Relaxed point defects in Bi2Ge3Se6 (R3m)

Each is one defect in a periodic cell, named by the atoms that it adds and removes. Nearby atoms may have rearranged, and its site needn't be the most stable one. Unless it was free, the lattice is the bulk crystal's, which may come from another functional.

One Bi vacancy (Bi13Ge21Se42), relaxed in r2SCAN+rVV10:
76
Lattice="7.9357 6.8725 0 -9.9197 3.4363 0 -23.8072 4.5817 20.717" pbc="T T T"
Bi -6.062 3.412 0.055
Bi -1.907 3.351 0.055
Bi 1.899 3.353 0.073
Bi 4.083 6.839 0.07
Bi -3.932 6.981 0.056
Bi -0.029 6.988 0.071
Se -0.008 2.179 1.663
Se -3.966 2.291 1.705
Se -5.95 5.726 1.706
Se -1.983 5.727 1.706
Se 1.985 5.727 1.687
Se -3.864 9.211 1.662
Se -0.092 9.229 1.658
Ge -11.907 4.568 3.832
Ge -7.951 4.597 3.833
Ge -9.911 7.949 3.767
Ge -1.97 8.026 3.832
Ge 1.916 8.046 3.767
Ge -5.896 8.066 3.766
Ge -3.97 4.585 3.851
Se -9.919 3.439 5.149
Se -5.967 3.454 5.126
Se -11.906 6.855 5.127
Se -7.934 6.87 5.104
Se -3.949 6.881 5.126
Se -0.007 6.876 5.102
Se -5.946 10.316 5.102
Ge -7.941 2.293 7.388
Ge -13.89 5.728 7.385
Ge -9.922 5.733 7.388
Ge -5.963 5.732 7.385
Ge -11.904 9.174 7.384
Ge -7.94 9.168 7.376
Ge -3.976 9.171 7.387
Se -13.89 8.024 8.65
Se -15.872 4.58 8.656
Se -11.908 4.59 8.659
Se -7.937 4.584 8.659
Se -9.916 8.028 8.656
Se -5.963 8.023 8.656
Se -11.91 11.459 8.659
Se -13.885 3.43 11.549
Se -17.854 10.303 11.55
Se -13.884 10.303 11.547
Se -9.917 10.306 11.55
Se -19.834 6.867 11.551
Se -15.872 6.865 11.551
Se -11.902 6.868 11.555
Ge -21.816 5.719 12.821
Ge -17.852 5.722 12.823
Ge -13.886 5.717 12.825
Ge -19.831 9.159 12.824
Ge -15.87 9.156 12.821
Ge -11.902 9.162 12.822
Ge -7.932 9.161 12.822
Se -19.831 4.586 15.123
Se -25.801 8.022 15.122
Se -21.82 8.008 15.089
Se -17.857 8.004 15.12
Se -13.898 8.017 15.088
Se -19.835 11.459 15.088
Se -15.873 11.452 15.089
Bi -21.824 10.307 16.717
Bi -23.821 6.879 16.776
Bi -17.856 10.291 16.774
Bi -13.875 10.315 16.776
Bi -19.877 6.823 16.862
Bi -27.716 6.864 16.861
Bi -15.895 6.927 16.861
Se -25.757 5.714 18.739
Se -21.852 5.702 18.738
Se -27.774 9.162 18.734
Se -15.878 9.198 18.738
Se -23.795 9.161 18.759
Se -19.844 9.173 18.76
Se -21.829 12.588 18.76

One Se vacancy (Bi14Ge21Se41), relaxed in r2SCAN+rVV10:
76
Lattice="7.9357 6.8725 0 -9.9197 3.4363 0 -23.8072 4.5817 20.717" pbc="T T T"
Bi -5.947 3.399 -0.001
Bi 1.972 3.391 0.022
Bi -3.957 6.853 0.025
Bi -0.001 6.844 0.059
Se -3.959 2.248 1.673
Se -0.01 2.257 1.693
Se -5.971 5.682 1.727
Se -1.988 5.681 1.716
Se 2 5.689 1.718
Se -3.965 9.14 1.698
Se 0.013 9.119 1.731
Ge -11.898 4.57 3.862
Ge -7.941 4.578 3.857
Ge -3.972 4.571 3.866
Ge -9.913 8.006 3.865
Ge -5.948 8.011 3.86
Ge -1.987 8.013 3.86
Ge 1.986 8.014 3.859
Se -9.921 3.425 5.17
Se -5.954 3.427 5.169
Se -11.903 6.861 5.17
Se -7.938 6.864 5.169
Se -3.965 6.86 5.17
Se 0.006 6.864 5.164
Se -5.941 10.298 5.165
Ge -7.937 2.319 7.423
Ge -9.917 5.75 7.417
Ge -5.947 5.747 7.415
Ge -13.889 5.759 7.42
Ge -11.901 9.181 7.406
Ge -7.939 9.183 7.415
Ge -3.975 9.201 7.419
Se -15.878 4.604 8.692
Se -11.911 4.626 8.699
Se -7.929 4.601 8.692
Se -13.882 8.04 8.686
Se -9.913 8.031 8.683
Se -5.949 8.041 8.689
Se -11.904 11.482 8.679
Se -13.941 3.607 11.547
Se -19.858 7.085 11.522
Se -9.914 10.448 11.458
Se -13.898 10.466 11.491
Se -15.823 7.001 11.564
Se -17.834 10.393 11.61
Se -11.892 7.203 11.761
Ge -11.906 9.54 12.649
Ge -21.851 5.933 12.75
Ge -17.844 5.931 12.731
Ge -7.929 9.275 12.831
Ge -15.885 9.237 12.909
Ge -19.779 9.31 12.935
Ge -13.912 5.865 12.953
Bi -19.839 4.599 14.756
Se -17.963 7.93 15.072
Se -25.759 8.023 15.073
Se -13.899 7.986 15.15
Se -19.831 11.43 15.133
Se -15.919 11.451 15.067
Se -21.685 7.892 15.169
Bi -23.697 6.876 16.702
Bi -15.98 6.879 16.69
Bi -17.898 10.161 16.7
Bi -13.889 10.34 16.729
Bi -27.781 6.911 16.758
Bi -21.787 10.151 16.762
Se -25.751 5.66 18.83
Se -21.794 5.718 18.785
Se -27.817 9.134 18.798
Se -23.812 9.145 18.753
Se -19.836 9.09 18.777
Se -25.82 12.522 18.848
Se -21.831 12.569 18.762
Bi -25.849 7.981 20.646
Bi -19.816 11.364 20.641
Bi -23.768 4.584 20.656

One Ge vacancy (Bi14Ge20Se42), relaxed in r2SCAN+rVV10:
76
Lattice="7.9357 6.8725 0 -9.9197 3.4363 0 -23.8072 4.5817 20.717" pbc="T T T"
Bi -9.917 3.433 0.034
Bi -5.964 3.419 0.026
Bi 1.986 3.435 0.023
Bi -1.988 3.456 0.027
Bi -3.965 6.872 0.034
Bi 0 6.872 0.035
Bi 3.988 6.868 0.026
Se -3.965 2.289 1.676
Se 0.002 2.29 1.696
Se -5.95 5.726 1.697
Se -1.986 5.74 1.705
Se 1.987 5.725 1.697
Se -3.954 9.16 1.701
Se -0.006 9.152 1.704
Ge -11.828 4.613 3.967
Ge -8.028 4.575 3.975
Ge -4.029 4.624 3.967
Ge -5.897 7.934 3.975
Ge 1.982 7.936 3.966
Ge -9.871 8.1 3.973
Se -6.007 3.39 5.212
Se -9.938 3.504 5.181
Se -4.012 6.814 5.18
Se -11.903 6.943 5.212
Se 0.078 6.854 5.18
Se -5.88 10.274 5.213
Se -7.93 6.869 5.251
Ge -7.955 2.303 7.399
Ge -13.887 5.727 7.397
Ge -9.918 5.681 7.371
Ge -5.914 5.752 7.371
Ge -3.967 9.142 7.399
Ge -11.887 9.172 7.398
Ge -7.976 9.185 7.369
Se -15.883 4.605 8.657
Se -11.914 4.557 8.659
Se -7.951 4.563 8.659
Se -13.86 8.016 8.659
Se -9.928 8.041 8.655
Se -5.926 8.012 8.657
Se -11.902 11.451 8.684
Se -13.891 3.437 11.5
Se -19.843 6.872 11.496
Se -15.877 6.876 11.496
Se -11.908 6.875 11.499
Se -17.862 10.313 11.491
Se -13.89 10.313 11.495
Se -9.923 10.313 11.497
Ge -21.825 5.728 12.761
Ge -17.858 5.729 12.76
Ge -13.892 5.729 12.762
Ge -19.84 9.166 12.755
Ge -15.877 9.167 12.754
Ge -11.906 9.167 12.76
Ge -7.939 9.163 12.758
Se -19.84 4.582 15.043
Se -15.877 4.585 15.042
Se -21.827 8.02 15.043
Se -17.856 8.023 15.046
Se -13.892 8.02 15.046
Se -19.842 11.456 15.04
Se -15.874 11.456 15.046
Bi -27.777 6.874 16.715
Bi -23.812 6.876 16.715
Bi -19.842 6.874 16.716
Bi -15.872 6.875 16.72
Bi -21.824 10.31 16.714
Bi -17.86 10.31 16.719
Bi -13.89 10.313 16.72
Se -25.79 5.733 18.73
Se -21.825 5.729 18.713
Se -27.78 9.16 18.726
Se -23.805 9.166 18.715
Se -19.839 9.161 18.713
Se -15.873 9.164 18.715
Se -21.821 12.599 18.728
